Relaxed surfaces of Se6Bi3Sb (R3m)

Miller indices refer to the conventional cell with roughly a = 4.1 Å, c = 58.1 Å. A slab's termination, or an adsorbate's site, needn't be the most stable one. Unless it was free, the lattice is the bulk crystal's, which may come from another functional.

A (0001) slab (3 Bi, 1 Sb and 6 Se atoms), relaxed in r2SCAN+rVV10 with the first 4 atoms held:
10
Lattice="4.1154 0 0 -2.0577 3.564 0 0 0 31.1665" pbc="T T F"
Bi 0 0 12.518
Se 0 2.376 14.092
Se 2.058 1.188 16.91
Bi 0 0 18.477
Se 0 0 7.234
Sb 0 2.376 8.728
Se 2.058 1.188 10.577
Se 0 2.376 20.419
Bi 2.058 1.188 22.368
Se 0 0 23.931

A (11-20) slab (18 Bi, 6 Sb and 36 Se atoms), relaxed in r2SCAN+rVV10 with the first 20 atoms held:
60
Lattice="7.1281 0 0 2.376 19.5134 0 0 0 24.7485" pbc="T T F"
Bi 2.376 1.936 11.345
Se 4.752 3.505 11.345
Se 7.128 6.312 11.345
Sb 2.376 7.807 11.345
Se 4.752 9.654 11.345
Bi 7.128 11.599 11.345
Se 2.376 13.173 11.345
Se 4.752 15.992 11.345
Bi 7.128 17.558 11.345
Se 2.376 19.506 11.345
Bi 5.94 1.936 13.403
Se 1.188 3.505 13.403
Se 3.564 6.312 13.403
Sb 5.94 7.807 13.403
Se 1.188 9.654 13.403
Bi 3.564 11.599 13.403
Se 5.94 13.173 13.403
Se 8.316 15.992 13.403
Bi 3.564 17.558 13.403
Se 5.94 19.506 13.403
Se 4.819 3.371 7.13
Se 2.453 13.026 7.123
Se 4.674 16.125 7.127
Bi 2.562 1.944 7.222
Se 4.75 9.647 7.243
Bi 7.306 11.623 7.212
Bi 6.932 17.536 7.223
Se 9.502 19.506 7.223
Se 7.008 6.37 7.287
Sb 2.041 7.726 7.321
Bi 6.071 1.878 9.049
Sb 5.706 7.938 9.033
Se 8.289 9.685 8.988
Bi 3.422 17.622 9.045
Se 5.94 19.501 8.969
Se 1.32 3.443 9.124
Se 3.403 6.362 9.142
Bi 3.686 11.569 9.075
Se 6.072 13.124 9.125
Se 8.185 16.043 9.126
Se 4.884 3.443 15.624
Se 6.967 6.362 15.607
Se 2.508 13.124 15.624
Se 4.621 16.043 15.622
Bi 2.507 1.878 15.699
Sb 2.142 7.938 15.715
Bi 7.25 11.569 15.674
Bi 6.986 17.622 15.703
Se 4.725 9.685 15.76
Se 2.376 19.501 15.78
Sb 5.605 7.726 17.427
Bi 6.126 1.944 17.527
Se 3.444 6.37 17.461
Se 1.186 9.647 17.505
Bi 3.742 11.623 17.536
Bi 3.368 17.536 17.525
Se 5.938 19.506 17.526
Se 1.255 3.371 17.618
Se 6.017 13.026 17.625
Se 8.238 16.125 17.621

A (1 0 -1 10) slab (12 Bi, 4 Sb and 24 Se atoms), relaxed in r2SCAN+rVV10 with the first 20 atoms held:
40
Lattice="4.1154 0 0 0 22.8453 0 0 0 24.0834" pbc="T T F"
Se 2.058 7.244 10.274
Se 0 18.602 10.314
Bi 2.058 2.271 10.52
Sb 0 9.14 10.511
Bi 2.058 20.558 10.514
Se 0 22.839 10.516
Se 2.058 11.335 10.565
Bi 0 13.614 10.569
Se 0 4.229 10.719
Se 2.058 15.576 10.765
Se 0 9.098 13.318
Se 2.058 20.455 13.358
Se 2.058 1.847 13.56
Bi 0 4.125 13.564
Sb 2.058 10.993 13.555
Se 0 13.189 13.61
Bi 2.058 15.468 13.613
Bi 0 22.411 13.558
Se 2.058 6.083 13.763
Se 0 17.43 13.809
Se 2.058 16.631 7.371
Se 0 5.343 7.476
Bi 0 18.401 7.531
Se 2.058 20.963 7.542
Sb 2.058 7.036 7.588
Se 0 9.481 7.634
Bi 0 0.149 7.728
Se 2.058 2.255 7.814
Bi 2.058 11.504 7.775
Se 0 13.612 7.875
Se 2.058 10.99 16.141
Bi 2.058 1.684 16.35
Sb 0 13.034 16.309
Se 0 22.429 16.263
Se 0 3.716 16.541
Bi 2.058 6.262 16.55
Se 2.058 14.973 16.541
Bi 0 17.572 16.585
Se 0 8.03 16.726
Se 2.058 19.339 16.775

A (10-17) slab (12 Bi, 4 Sb and 24 Se atoms), relaxed in r2SCAN+rVV10 with the first 14 atoms held:
40
Lattice="4.1154 0 0 -2.0577 21.2115 0 0 0 27.587" pbc="T T F"
Bi 2.058 19.266 11.648
Se 0 3.012 12.118
Se 0 21.175 12.126
Sb 2.058 4.853 12.625
Se 0 7.018 12.993
Bi 2.058 9.273 13.324
Se 0 11.187 13.8
Se 2.058 14.246 13.787
Bi 0 16.153 14.266
Se 2.058 18.411 14.595
Bi 0 20.663 14.927
Se 0 1.361 15.404
Se 2.058 4.409 15.397
Sb 0 6.25 15.903
Se 2.058 11.141 7.318
Bi 0 12.876 7.708
Se 2.058 15.46 8.043
Bi 0 17.519 8.498
Se 2.058 19.571 8.936
Se 2.058 1.535 9.069
Sb 0 3.192 9.428
Se 2.058 5.612 9.822
Bi 0 7.588 10.252
Se 0 12.699 10.481
Se 2.058 9.671 10.686
Bi 2.058 14.615 10.851
Se 0 16.962 11.17
Se 2.058 8.481 16.463
Bi 0 10.811 16.718
Se 0 15.78 16.926
Se 2.058 12.73 17.124
Bi 2.058 17.848 17.338
Se 0 19.832 17.809
Bi 0 1.144 18.189
Se 0 5.926 18.491
Se 2.058 2.871 18.612
Sb 2.058 7.91 19.028
Se 0 9.861 19.5
Bi 2.058 12.468 19.883
Se 0 14.189 20.318
